Relaxed structures: Fm-3m Au(110) on P-4m2 Ga2AsP(100) [zincblende (110)]

2 cells of Au(110) on 1 of Ga2AsP(100), with [001] along [010]; the film is strained by −4.4% and −4.9% in the plane and +7.9% along its normal. The learned potential PET-MAD placed the film on the substrate, for up to three pairs of terminations. DFT then relaxed up to 6 Å on each side of the interface, with the rest of the substrate held and the rest of the film rigid, and the same atoms of each slab alone.

The interface (As6Au16Ga12P6), relaxed in r2SCAN+rVV10:
40
Lattice="3.9122 0 0 0 5.5611 0 0 0 48" pbc="T T F"
As 0 0.17 6.575
Ga 1.956 4.547 7.311
Ga 0.007 1.435 8.697
P 1.962 2.784 8.845
As 0.004 0.038 10.737
Ga 1.96 4.15 10.795
Ga 0 1.439 12.722
P 1.956 2.781 12.722
As 0 0 14.678
Ga 1.956 4.122 14.678
Ga 0 1.439 16.634
P 1.956 2.781 16.634
As 0 0 18.591
Ga 1.956 4.122 18.591
Ga 0 1.439 20.547
P 1.956 2.781 20.547
As 0 0 22.503
Ga 1.956 4.122 22.503
P 1.942 2.772 24.444
Ga 3.898 1.43 24.482
Ga 1.921 4.145 26.36
As 3.878 0.003 26.47
P 1.949 2.841 28.334
Ga 3.885 1.498 28.394
Au 1.547 4.078 30.294
Au 1.513 1.206 30.429
Au 3.495 2.619 31.946
Au 3.525 5.397 31.927
Au 1.564 4.023 33.476
Au 1.569 1.238 33.562
Au 3.531 2.643 35.101
Au 3.523 5.407 35.104
Au 1.576 1.243 36.676
Au 1.576 4.024 36.676
Au 3.533 2.634 38.247
Au 3.533 5.414 38.247
Au 1.578 1.24 39.887
Au 1.578 4.021 39.887
Au 3.536 2.63 41.365
Au 3.536 5.411 41.365

The strained slab of Fm-3m Au(110) alone (Au16), relaxed in r2SCAN+rVV10:
16
Lattice="3.9122 0 0 0 5.5611 0 0 0 24" pbc="T T F"
Au 1.535 1.247 6.574
Au 1.535 4.028 6.574
Au 3.491 2.638 8.042
Au 3.491 5.418 8.042
Au 1.534 1.248 9.663
Au 1.534 4.028 9.663
Au 3.49 2.638 11.212
Au 3.49 5.419 11.212
Au 1.534 1.248 12.8
Au 1.534 4.029 12.8
Au 3.49 2.639 14.372
Au 3.49 5.419 14.372
Au 1.535 1.245 16.012
Au 1.535 4.026 16.012
Au 3.494 2.635 17.489
Au 3.494 5.415 17.489

The interface (As6Au16Ga12P6), relaxed in r2SCAN+rVV10:
40
Lattice="3.9122 0 0 0 5.5611 0 0 0 48" pbc="T T F"
P 1.956 2.947 6.56
Ga 3.911 1.808 7.102
Ga 1.962 4.116 8.628
As 0.005 5.553 8.672
Ga 0.002 1.444 10.643
P 1.958 2.796 10.629
As 0 0 12.59
Ga 1.956 4.122 12.59
Ga 0 1.439 14.546
P 1.956 2.781 14.546
As 0 0 16.502
Ga 1.956 4.122 16.502
Ga 0 1.439 18.458
P 1.956 2.781 18.458
As 0 0 20.414
Ga 1.956 4.122 20.414
Ga 0 1.439 22.37
P 1.956 2.781 22.37
As 0.002 0 24.333
Ga 1.957 4.127 24.324
Ga 0.025 1.454 26.282
P 1.978 2.773 26.279
Ga 1.914 4.171 28.168
As 3.866 0.05 28.273
Au 0.845 0.974 30.408
Au 0.898 3.679 30.42
Au 2.764 2.298 31.981
Au 2.796 5.076 31.98
Au 0.808 0.905 33.534
Au 0.801 3.687 33.57
Au 2.76 2.291 35.134
Au 2.752 5.078 35.138
Au 0.794 0.903 36.708
Au 0.794 3.684 36.708
Au 2.75 2.294 38.279
Au 2.75 5.074 38.279
Au 0.795 0.9 39.919
Au 0.795 3.681 39.919
Au 2.754 2.29 41.397
Au 2.754 5.071 41.397
